Relaxed structures from a DFT study of F on C's site next to P on Si's site in SiC (P63mc)

They can include metastable forms and reference structures, such as a clean host or a free molecule. Learned potentials proposed many of the starting structures, and made any amorphous part.

A periodic cell (C199FPSi199, charge +2), relaxed in HSE06:
400
Lattice="15.3642 0 0 -7.6821 13.3058 0 0 0 20.1129" pbc="T T T"
Si -1.521 2.661 0.007
Si 1.521 2.666 0.014
Si 4.607 2.659 0.002
Si 7.683 2.659 -0.002
Si 10.758 2.658 0
Si -3.069 5.321 0.001
Si -0.001 5.329 0.002
Si 3.068 5.32 0.001
Si 9.22 5.317 -0.002
F 7.382 12.798 1.504
C 3.076 0.022 1.879
C 6.148 0.009 1.882
C 9.216 0.005 1.881
C 12.286 0 1.869
C -1.481 2.666 1.919
C 1.526 2.707 1.923
C 4.605 2.667 1.89
C 7.689 2.662 1.885
C 10.778 2.658 1.887
C -3.07 5.325 1.887
C 0.002 5.337 1.89
C 3.078 5.332 1.887
C 6.15 5.32 1.885
C 9.223 5.319 1.885
C -1.539 7.99 1.885
C 1.535 7.987 1.886
C 4.603 7.964 1.88
C 7.683 7.981 1.881
C 10.751 7.982 1.881
C -0.004 10.649 1.884
C 3.066 10.642 1.882
C 6.114 10.587 1.87
C -3.077 10.651 1.884
C 9.203 10.655 1.874
Si 3.079 1.8 2.537
Si 6.151 1.783 2.52
Si 9.226 1.778 2.517
Si 12.31 1.777 2.529
Si 4.612 4.445 2.52
Si 7.686 4.436 2.516
Si 10.761 4.438 2.518
Si -1.527 4.464 2.53
Si 1.543 4.484 2.534
Si -3.069 7.1 2.518
Si -0.002 7.111 2.519
Si 3.068 7.098 2.518
Si 6.145 7.09 2.515
Si 9.218 7.09 2.516
Si -4.591 9.74 2.519
Si 4.576 9.715 2.515
Si 7.67 9.739 2.522
Si -1.534 9.76 2.517
Si 1.528 9.758 2.515
Si 5.963 12.286 2.526
Si -3.039 12.417 2.524
Si 0.001 12.42 2.517
Si 3.046 12.412 2.516
P 0.053 1.851 2.581
Si -5.911 12.311 2.616
C 0.013 1.839 4.413
C 3.074 1.788 4.417
C 6.149 1.78 4.408
C 9.225 1.778 4.406
C 12.304 1.783 4.409
C 4.612 4.444 4.409
C 7.685 4.439 4.407
C 10.759 4.44 4.407
C -1.535 4.456 4.413
C 1.543 4.461 4.416
C -3.073 7.106 4.407
C 0 7.109 4.409
C 3.075 7.107 4.408
C 6.147 7.101 4.405
C 9.22 7.1 4.405
C -4.611 9.765 4.405
C -1.538 9.766 4.406
C 1.537 9.765 4.405
C 4.61 9.762 4.403
C 7.684 9.759 4.405
C -6.135 12.43 4.414
C -3.07 12.428 4.409
C 0.003 12.424 4.406
C 3.078 12.424 4.402
C 6.164 12.43 4.358
Si 0.003 0.031 5.01
Si 6.156 0.009 5.035
Si 9.22 0.007 5.032
Si 12.287 0.015 5.027
Si -1.545 2.699 5.047
Si 4.621 2.675 5.038
Si 7.687 2.667 5.032
Si 10.755 2.67 5.033
Si -3.076 5.335 5.036
Si 0.002 5.341 5.041
Si 3.082 5.339 5.039
Si 6.15 5.326 5.033
Si 9.22 5.324 5.032
Si -4.609 7.984 5.034
Si -1.536 7.992 5.034
Si 1.537 7.992 5.033
Si 4.611 7.985 5.034
Si 7.683 7.977 5.033
Si -3.069 10.649 5.036
Si 3.071 10.647 5.032
Si 6.15 10.636 5.029
Si 9.217 10.627 5.047
Si 0.001 10.65 5.032
Si 3.099 0.026 5.053
Si 1.558 2.705 5.055
C 0.001 0.011 6.889
C 3.075 0.007 6.92
C 6.148 0.005 6.916
C 9.222 0.004 6.913
C 12.299 0.002 6.904
C -1.534 2.671 6.919
C 1.541 2.673 6.924
C 4.613 2.667 6.918
C 7.685 2.665 6.914
C 10.759 2.665 6.914
C -3.072 5.329 6.917
C 0.002 5.331 6.92
C 3.077 5.33 6.92
C 6.148 5.327 6.915
C 9.221 5.326 6.914
C -4.609 7.989 6.914
C -1.536 7.99 6.916
C 1.538 7.99 6.916
C 4.612 7.989 6.915
C 7.684 7.988 6.913
C 0.001 10.649 6.914
C 3.074 10.649 6.912
C -6.145 10.652 6.916
C -3.072 10.65 6.915
C 6.147 10.655 6.904
Si 1.539 0.897 7.545
Si 7.686 0.892 7.547
Si 10.756 0.892 7.542
Si 13.828 0.896 7.542
Si 6.151 3.554 7.548
Si 9.22 3.552 7.546
Si 12.29 3.557 7.55
Si -1.536 6.217 7.55
Si 4.614 6.215 7.549
Si 7.684 6.212 7.546
Si 10.755 6.214 7.547
Si -3.071 8.874 7.547
Si 0.001 8.875 7.547
Si 3.074 8.874 7.546
Si 6.147 8.874 7.543
Si 9.219 8.871 7.548
Si -4.605 11.535 7.549
Si -1.533 11.536 7.547
Si 1.537 11.535 7.545
Si 4.608 11.535 7.542
Si 7.682 11.54 7.539
Si 4.617 0.895 7.552
Si 0.002 3.561 7.553
Si 3.081 3.559 7.554
Si 1.539 6.217 7.55
C 1.535 0.89 9.432
C 4.61 0.89 9.437
C 7.683 0.889 9.435
C 10.758 0.889 9.431
C 13.83 0.89 9.429
C 9.22 3.55 9.435
C 0.001 3.552 9.439
C 3.075 3.552 9.44
C 6.148 3.55 9.437
C 12.292 3.551 9.437
C -1.536 6.213 9.438
C 1.538 6.212 9.438
C 4.611 6.212 9.437
C 7.683 6.212 9.435
C 10.755 6.212 9.436
C -3.073 8.874 9.436
C 0 8.873 9.436
C 3.074 8.873 9.434
C 6.147 8.875 9.431
C 9.219 8.874 9.434
C -4.609 11.535 9.435
C -1.536 11.535 9.435
C 1.537 11.534 9.433
C 4.61 11.535 9.43
C 7.682 11.538 9.427
Si 0 0.003 10.055
Si 3.074 0.003 10.057
Si 6.148 0.002 10.059
Si 9.22 0.002 10.056
Si 12.292 0.002 10.054
Si -1.536 2.664 10.057
Si 1.537 2.665 10.059
Si 4.612 2.664 10.061
Si 7.684 2.663 10.058
Si 10.756 2.663 10.057
Si -3.073 5.326 10.059
Si 0.001 5.327 10.06
Si 3.074 5.326 10.06
Si 6.147 5.324 10.059
Si 9.219 5.324 10.058
Si -4.608 7.985 10.057
Si -1.536 7.986 10.059
Si 1.537 7.986 10.058
Si 4.61 7.986 10.056
Si 7.682 7.985 10.055
Si -6.146 10.647 10.054
Si -3.071 10.647 10.057
Si 0.001 10.647 10.057
Si 3.072 10.646 10.054
Si 6.146 10.648 10.053
C -0.001 0 11.94
C 3.072 0.001 11.942
C 6.145 0.001 11.944
C 9.218 0 11.941
C 12.291 0 11.939
C -1.537 2.66 11.942
C 1.536 2.66 11.944
C 4.609 2.661 11.945
C 7.682 2.661 11.944
C 10.755 2.661 11.942
C -3.073 5.322 11.943
C 0 5.322 11.945
C 3.072 5.322 11.945
C 6.146 5.321 11.943
C 9.219 5.321 11.942
C -4.609 7.982 11.941
C -1.537 7.984 11.943
C 1.536 7.983 11.943
C 4.609 7.982 11.94
C 7.682 7.982 11.939
C -6.146 10.645 11.939
C -3.073 10.646 11.941
C -0.001 10.645 11.942
C 3.072 10.645 11.939
C 6.145 10.644 11.938
Si 0 1.774 12.568
Si 3.073 1.774 12.571
Si 6.146 1.774 12.572
Si 9.218 1.774 12.57
Si 12.29 1.774 12.568
Si -1.537 4.436 12.57
Si 1.536 4.435 12.572
Si 4.609 4.435 12.572
Si 7.682 4.435 12.571
Si 10.755 4.435 12.57
Si -3.073 7.095 12.57
Si -0.001 7.096 12.571
Si 3.072 7.095 12.57
Si 6.145 7.095 12.568
Si 9.218 7.095 12.568
Si -4.608 9.756 12.565
Si -1.536 9.757 12.57
Si 1.535 9.757 12.568
Si 4.606 9.755 12.563
Si 7.681 9.755 12.563
Si -6.146 12.418 12.566
Si -3.073 12.419 12.569
Si -0.001 12.418 12.57
Si 3.071 12.418 12.566
Si 6.144 12.418 12.565
C -0.002 1.77 14.464
C 3.071 1.771 14.466
C 6.144 1.772 14.465
C 9.218 1.772 14.464
C 12.29 1.771 14.462
C -1.537 4.433 14.463
C 1.534 4.43 14.466
C 4.608 4.432 14.465
C 7.681 4.433 14.463
C 10.755 4.432 14.463
C -3.073 7.092 14.463
C -0.002 7.093 14.464
C 3.069 7.091 14.463
C 6.144 7.093 14.461
C 9.218 7.093 14.461
C -4.607 9.752 14.456
C -1.538 9.755 14.462
C 1.533 9.754 14.461
C 4.603 9.751 14.454
C 7.681 9.752 14.456
C -6.147 12.415 14.461
C -3.076 12.417 14.464
C -0.003 12.417 14.463
C 3.069 12.415 14.459
C 6.143 12.414 14.459
Si 1.535 2.657 15.081
Si 4.608 2.66 15.084
Si 7.681 2.66 15.082
Si 10.754 2.66 15.082
Si 13.825 2.661 15.076
Si -0.002 5.32 15.082
Si 3.071 5.318 15.083
Si 6.145 5.319 15.081
Si 9.218 5.319 15.081
Si 12.29 5.318 15.083
Si -1.538 7.98 15.081
Si 1.534 7.98 15.081
Si 4.605 7.977 15.077
Si 7.681 7.977 15.076
Si 10.755 7.978 15.078
Si -3.073 10.641 15.078
Si -0.002 10.642 15.08
Si 3.068 10.64 15.076
Si 6.138 10.634 15.064
Si 9.222 10.635 15.065
Si -4.611 13.303 15.078
Si -1.538 13.304 15.081
Si 1.533 13.303 15.079
Si 4.604 13.302 15.071
Si 7.679 13.3 15.071
C 6.133 10.626 16.95
C 1.532 2.653 16.978
C 4.605 2.657 16.975
C 7.681 2.658 16.971
C 10.756 2.658 16.973
C 13.827 2.659 16.969
C -0.002 5.317 16.973
C 3.068 5.313 16.974
C 6.144 5.316 16.97
C 9.218 5.317 16.97
C 12.292 5.316 16.974
C -1.538 7.979 16.97
C 1.533 7.978 16.969
C 4.603 7.973 16.965
C 7.681 7.975 16.965
C 10.756 7.976 16.968
C -3.074 10.64 16.968
C -0.003 10.641 16.969
C 3.067 10.638 16.965
C 9.225 10.629 16.951
C -4.614 13.301 16.975
C -1.541 13.303 16.971
C 1.532 13.302 16.968
C 4.601 13.298 16.964
C 7.675 13.292 16.975
Si 7.678 11.488 17.539
Si 1.536 0.883 17.581
Si 4.609 0.885 17.595
Si 7.679 0.885 17.594
Si 10.746 0.884 17.59
Si 13.807 0.889 17.564
Si -0.003 3.547 17.597
Si 3.07 3.543 17.603
Si 6.145 3.544 17.598
Si 9.218 3.544 17.597
Si 12.291 3.545 17.601
Si -1.538 6.207 17.598
Si 1.534 6.206 17.597
Si 4.606 6.2 17.594
Si 7.681 6.201 17.594
Si 10.755 6.202 17.596
Si -3.073 8.865 17.594
Si -0.002 8.867 17.596
Si 3.068 8.863 17.592
Si 6.139 8.851 17.583
Si 9.219 8.857 17.587
Si -4.609 11.522 17.585
Si -1.538 11.528 17.594
Si 1.532 11.527 17.593
Si 4.602 11.521 17.581
C 7.672 11.474 19.428
C 1.511 0.868 19.525
C 4.598 0.884 19.494
C 7.677 0.885 19.489
C 10.749 0.884 19.487
C 13.81 0.882 19.482
C -0.001 3.545 19.497
C 3.06 3.534 19.506
C 6.143 3.542 19.493
C 9.222 3.542 19.493
C 12.303 3.537 19.506
C -1.537 6.208 19.493
C 1.535 6.206 19.492
C 4.605 6.195 19.488
C 7.683 6.201 19.49
C 10.757 6.202 19.491
C 6.138 8.847 19.479
C -3.075 8.868 19.49
C -0.002 8.869 19.49
C 3.07 8.863 19.488
C 9.218 8.862 19.487
C -4.613 11.525 19.486
C -1.54 11.53 19.49
C 1.533 11.529 19.488
C 4.603 11.521 19.481
Si 7.642 13.248 19.839
Si 6.145 5.316 20.11
Si -1.537 7.983 20.11
Si 1.532 7.981 20.111
Si 4.599 7.966 20.105
Si 7.68 7.971 20.105
Si 10.757 7.975 20.105
Si -3.07 10.639 20.105
Si -0.003 10.642 20.109
Si 3.061 10.634 20.105
Si 6.122 10.606 20.081
Si 9.224 10.63 20.083
Si -4.606 13.291 20.098
Si -1.538 13.304 20.106
Si 1.528 13.302 20.105
Si 4.584 13.291 20.088

A periodic cell (C199FPSi199, charge +1, net moment 1 μB), relaxed in HSE06:
400
Lattice="15.3642 0 0 -7.6821 13.3058 0 0 0 20.1129" pbc="T T T"
Si 3.068 0.001 -0.002
Si 6.14 0 0
Si 4.606 2.663 -0.002
Si 6.143 5.323 -0.002
Si -1.539 7.985 -0.001
Si 10.752 7.986 -0.001
Si -3.076 10.646 0.001
Si -0.004 10.645 -0.002
C 3.063 0.002 1.894
C 6.135 0.001 1.889
C 9.206 0.002 1.881
C 12.27 0.004 1.865
C 15.35 0.004 1.888
C 1.538 2.667 1.874
C 4.604 2.662 1.887
C 7.676 2.663 1.885
C 10.747 2.664 1.881
C 13.815 2.67 1.872
C -0.002 5.323 1.886
C 3.069 5.322 1.887
C 6.142 5.323 1.886
C 9.214 5.325 1.885
C 12.284 5.327 1.882
C -1.54 7.985 1.886
C 1.532 7.983 1.885
C 4.604 7.981 1.883
C 7.677 7.985 1.885
C 10.749 7.988 1.886
C -3.079 10.648 1.891
C -0.006 10.645 1.885
C 3.065 10.643 1.88
C 6.137 10.632 1.865
C 9.212 10.649 1.892
Si -0.006 1.803 2.471
Si 3.07 1.778 2.513
Si 6.141 1.776 2.514
Si 9.211 1.775 2.51
Si 12.281 1.777 2.498
Si -1.544 4.445 2.505
Si 1.534 4.438 2.515
Si 4.606 4.437 2.514
Si 7.678 4.437 2.513
Si 10.749 4.439 2.51
Si -3.078 7.101 2.511
Si -0.004 7.098 2.513
Si 3.068 7.096 2.512
Si 6.141 7.097 2.513
Si 9.214 7.098 2.513
Si -4.613 9.759 2.517
Si -1.542 9.759 2.515
Si 1.529 9.757 2.512
Si 4.599 9.753 2.507
Si 7.674 9.756 2.51
Si -6.151 12.42 2.505
Si -3.081 12.421 2.522
Si -0.01 12.418 2.512
Si 3.055 12.417 2.501
Si 6.107 12.401 2.458
C 6.092 12.399 4.338
C -0.01 1.807 4.367
C 3.069 1.777 4.411
C 6.141 1.775 4.408
C 9.212 1.775 4.404
C 12.282 1.776 4.397
C -1.544 4.446 4.399
C 1.534 4.428 4.417
C 4.608 4.437 4.407
C 7.679 4.437 4.406
C 10.751 4.438 4.404
C -3.078 7.103 4.404
C -0.003 7.095 4.407
C 3.068 7.094 4.405
C 6.142 7.098 4.406
C 9.215 7.1 4.406
C -4.619 9.767 4.41
C -1.544 9.76 4.409
C 1.529 9.756 4.405
C 4.601 9.755 4.402
C 7.675 9.761 4.406
C -6.179 12.436 4.445
C -3.094 12.425 4.422
C -0.015 12.417 4.404
C 3.049 12.415 4.395
Si 15.29 0.024 4.752
Si 3.063 0.018 5.049
Si 6.138 0.003 5.032
Si 9.2 0 5.022
Si 12.25 -0.001 5
Si 1.542 2.656 5.032
Si 4.613 2.667 5.032
Si 7.678 2.664 5.028
Si 10.743 2.666 5.023
Si 13.807 2.683 5.004
Si -0.002 5.323 5.027
Si 3.074 5.323 5.03
Si 6.145 5.325 5.028
Si 9.214 5.326 5.027
Si 12.283 5.332 5.022
Si -1.54 7.985 5.027
Si 1.533 7.982 5.027
Si 4.604 7.98 5.027
Si 7.679 7.982 5.028
Si 10.751 7.986 5.029
Si -3.08 10.647 5.034
Si -0.006 10.644 5.027
Si 3.064 10.641 5.024
Si 6.135 10.637 5.018
Si 9.207 10.638 5.039
F 14.73 0.236 6.41
C 6.154 0.001 6.916
C 1.573 2.641 6.943
C -1.551 2.69 6.901
C 4.621 2.667 6.918
C 7.683 2.663 6.914
C 10.748 2.665 6.912
C -3.073 5.331 6.909
C 0.008 5.309 6.914
C 3.079 5.325 6.915
C 6.149 5.326 6.915
C 9.219 5.326 6.914
C -4.599 7.973 6.914
C -1.533 7.981 6.914
C 1.536 7.98 6.913
C 4.606 7.977 6.912
C 7.685 7.986 6.914
C -6.111 10.615 6.917
C -0.001 10.642 6.914
C 3.069 10.642 6.911
C 6.13 10.634 6.907
C -3.071 10.651 6.919
C 1.516 13.302 6.909
C 4.543 13.304 6.902
C 3.102 0.032 6.952
Si 7.679 0.89 7.545
Si 10.706 0.891 7.543
Si 13.622 0.989 7.548
Si 6.155 3.556 7.546
Si 9.214 3.555 7.543
Si 12.271 3.576 7.543
Si -1.532 6.207 7.544
Si 1.543 6.208 7.544
Si 4.614 6.21 7.545
Si 7.684 6.212 7.544
Si 10.757 6.21 7.544
Si -3.07 8.868 7.546
Si 0.002 8.868 7.543
Si 3.072 8.866 7.542
Si 6.141 8.862 7.544
Si -1.531 11.533 7.547
Si 1.532 11.528 7.543
Si 4.601 11.524 7.545
P 1.604 0.888 7.589
Si 4.645 0.902 7.56
Si 0.01 3.54 7.553
Si 3.098 3.56 7.554
Si 9.233 8.85 7.551
Si 7.707 11.363 7.624
Si -4.601 11.531 7.56
C 1.593 0.905 9.436
C 4.632 0.892 9.444
C 7.691 0.889 9.436
C 10.759 0.886 9.432
C 13.849 0.875 9.384
C 0.014 3.543 9.436
C 9.224 3.549 9.434
C 12.298 3.545 9.432
C 3.09 3.556 9.44
C 6.155 3.552 9.437
C -1.53 6.206 9.434
C 1.542 6.208 9.435
C 4.616 6.211 9.436
C 7.688 6.21 9.435
C 10.762 6.206 9.435
C -3.067 8.869 9.437
C 0.004 8.869 9.435
C 3.076 8.869 9.434
C 6.149 8.868 9.434
C 9.229 8.863 9.44
C -4.603 11.533 9.446
C -1.53 11.532 9.438
C 1.541 11.531 9.434
C 4.617 11.525 9.433
C 7.696 11.501 9.479
Si -7.654 13.296 10.029
Si 3.112 0 10.074
Si 6.161 -0.001 10.065
Si -1.523 2.666 10.052
Si 1.563 2.678 10.069
Si 4.623 2.666 10.066
Si 7.689 2.663 10.06
Si 10.757 2.662 10.058
Si -3.067 5.323 10.059
Si 0.007 5.324 10.058
Si 3.082 5.329 10.061
Si 6.152 5.325 10.06
Si 9.223 5.323 10.059
Si -4.6 7.978 10.062
Si -1.531 7.982 10.058
Si 1.54 7.983 10.057
Si 4.612 7.983 10.059
Si 7.687 7.983 10.06
Si -6.127 10.626 10.082
Si -3.063 10.641 10.062
Si 0.005 10.642 10.059
Si 3.074 10.64 10.057
Si 6.146 10.63 10.076
Si 1.54 13.303 10.06
Si 4.61 13.293 10.05
C 0.011 0.004 11.92
C 6.154 -0.001 11.947
C 9.224 -0.001 11.943
C 12.302 0.002 11.931
C -1.53 2.654 11.932
C 1.545 2.662 11.946
C 4.617 2.663 11.948
C 7.687 2.662 11.944
C 10.76 2.661 11.941
C -3.068 5.32 11.942
C 0.005 5.32 11.941
C 3.078 5.324 11.945
C 6.151 5.323 11.944
C 9.223 5.322 11.943
C -4.603 7.981 11.946
C -1.532 7.982 11.943
C 1.54 7.983 11.942
C 4.613 7.984 11.944
C 7.687 7.983 11.944
C -3.066 10.643 11.946
C 0.005 10.644 11.943
C 3.077 10.644 11.941
C 3.084 0 11.95
C -6.134 10.64 11.957
C 6.147 10.642 11.952
Si 0.008 1.773 12.567
Si 3.082 1.775 12.577
Si 6.153 1.774 12.576
Si 9.222 1.774 12.572
Si 12.295 1.774 12.567
Si -1.532 4.434 12.568
Si 1.542 4.438 12.575
Si 4.615 4.437 12.575
Si 7.686 4.436 12.573
Si 10.758 4.435 12.572
Si -3.067 7.095 12.574
Si 0.004 7.096 12.572
Si 3.077 7.097 12.574
Si 6.15 7.097 12.574
Si 9.223 7.096 12.574
Si -4.599 9.753 12.581
Si -1.53 9.755 12.574
Si 1.54 9.757 12.572
Si 4.61 9.756 12.577
Si 7.687 9.755 12.577
Si -6.138 12.418 12.571
Si -3.063 12.416 12.579
Si 0.006 12.417 12.575
Si 3.078 12.418 12.568
Si 6.155 12.419 12.565
C 0.003 1.774 14.458
C 3.076 1.774 14.465
C 6.149 1.774 14.465
C 9.221 1.774 14.462
C 12.294 1.774 14.457
C -1.534 4.433 14.459
C 1.539 4.436 14.464
C 4.612 4.436 14.465
C 7.684 4.436 14.464
C 10.757 4.435 14.462
C -3.07 7.096 14.464
C 0.002 7.096 14.463
C 3.075 7.097 14.464
C 6.148 7.097 14.464
C 9.221 7.097 14.464
C -4.604 9.756 14.469
C -1.534 9.757 14.465
C 1.538 9.757 14.463
C 4.61 9.757 14.465
C 7.685 9.757 14.466
C -6.144 12.42 14.461
C -3.069 12.418 14.467
C 0.003 12.418 14.465
C 3.077 12.419 14.459
C 6.151 12.421 14.456
Si 0.003 0.001 15.082
Si 3.076 0 15.085
Si 6.149 0 15.087
Si 9.221 0 15.082
Si 12.295 0.001 15.079
Si -1.534 2.661 15.08
Si 1.539 2.661 15.083
Si 4.613 2.662 15.086
Si 7.684 2.662 15.085
Si 10.757 2.662 15.081
Si -3.071 5.322 15.083
Si 0.002 5.322 15.083
Si 3.075 5.323 15.085
Si 6.148 5.323 15.086
Si 9.22 5.323 15.084
Si -4.606 7.982 15.087
Si -1.534 7.983 15.086
Si 1.538 7.983 15.084
Si 4.611 7.983 15.085
Si 7.685 7.983 15.085
Si -6.143 10.644 15.085
Si -3.069 10.644 15.089
Si 0.002 10.644 15.086
Si 3.074 10.645 15.083
Si 6.148 10.645 15.082
C 0 0.001 16.968
C 3.072 0 16.971
C 6.145 0 16.973
C 9.217 0 16.968
C 12.291 0.001 16.965
C -1.537 2.662 16.966
C 1.536 2.661 16.969
C 4.61 2.661 16.972
C 7.682 2.662 16.971
C 10.754 2.662 16.966
C -3.073 5.323 16.968
C -0.001 5.323 16.969
C 3.072 5.323 16.97
C 6.146 5.323 16.971
C 9.219 5.323 16.97
C -4.609 7.984 16.973
C -1.537 7.984 16.971
C 1.535 7.984 16.97
C 4.608 7.983 16.969
C 7.683 7.984 16.97
C -6.145 10.646 16.971
C -3.073 10.645 16.974
C -0.001 10.645 16.971
C 3.071 10.645 16.968
C 6.145 10.645 16.968
Si 1.536 0.887 17.596
Si 4.608 0.887 17.6
Si 7.68 0.888 17.598
Si 10.752 0.889 17.592
Si 13.826 0.888 17.592
Si -0.001 3.55 17.594
Si 3.073 3.55 17.596
Si 6.145 3.549 17.599
Si 9.217 3.549 17.597
Si 12.289 3.55 17.593
Si -1.537 6.21 17.598
Si 1.536 6.21 17.597
Si 4.609 6.209 17.598
Si 7.682 6.21 17.599
Si 10.754 6.21 17.598
Si -3.073 8.871 17.601
Si -0.001 8.871 17.599
Si 3.072 8.87 17.596
Si 6.145 8.869 17.594
Si 9.218 8.872 17.599
Si -4.61 11.532 17.6
Si -1.537 11.532 17.601
Si 1.535 11.532 17.597
Si 4.607 11.532 17.592
Si 7.682 11.532 17.595
C 1.533 0.888 19.491
C 4.604 0.888 19.494
C 7.676 0.888 19.491
C 10.746 0.89 19.482
C 13.822 0.889 19.486
C -0.003 3.55 19.487
C 6.142 3.549 19.492
C 3.072 3.55 19.488
C 9.214 3.55 19.489
C 12.285 3.551 19.485
C -1.539 6.211 19.491
C 1.534 6.21 19.49
C 4.606 6.209 19.491
C 7.679 6.21 19.491
C 10.751 6.212 19.49
C -3.075 8.873 19.494
C -0.003 8.871 19.491
C 3.07 8.87 19.489
C 6.142 8.867 19.484
C 9.215 8.873 19.493
C -4.613 11.533 19.494
C -1.54 11.533 19.493
C 1.532 11.533 19.489
C 4.604 11.532 19.484
C 7.678 11.533 19.489
Si 9.211 0.001 20.106
Si 12.279 0.002 20.093
Si 15.359 0.001 20.101
Si 1.537 2.666 20.1
Si 7.678 2.662 20.11
Si 10.749 2.664 20.105
Si 13.82 2.666 20.097
Si -0.002 5.324 20.109
Si 3.07 5.323 20.111
Si 9.215 5.324 20.11
Si 12.287 5.325 20.107
Si 1.533 7.984 20.11
Si 4.605 7.982 20.108
Si 7.679 7.984 20.109
Si 3.068 10.644 20.106
Si 6.14 10.638 20.095
Si 9.215 10.647 20.11
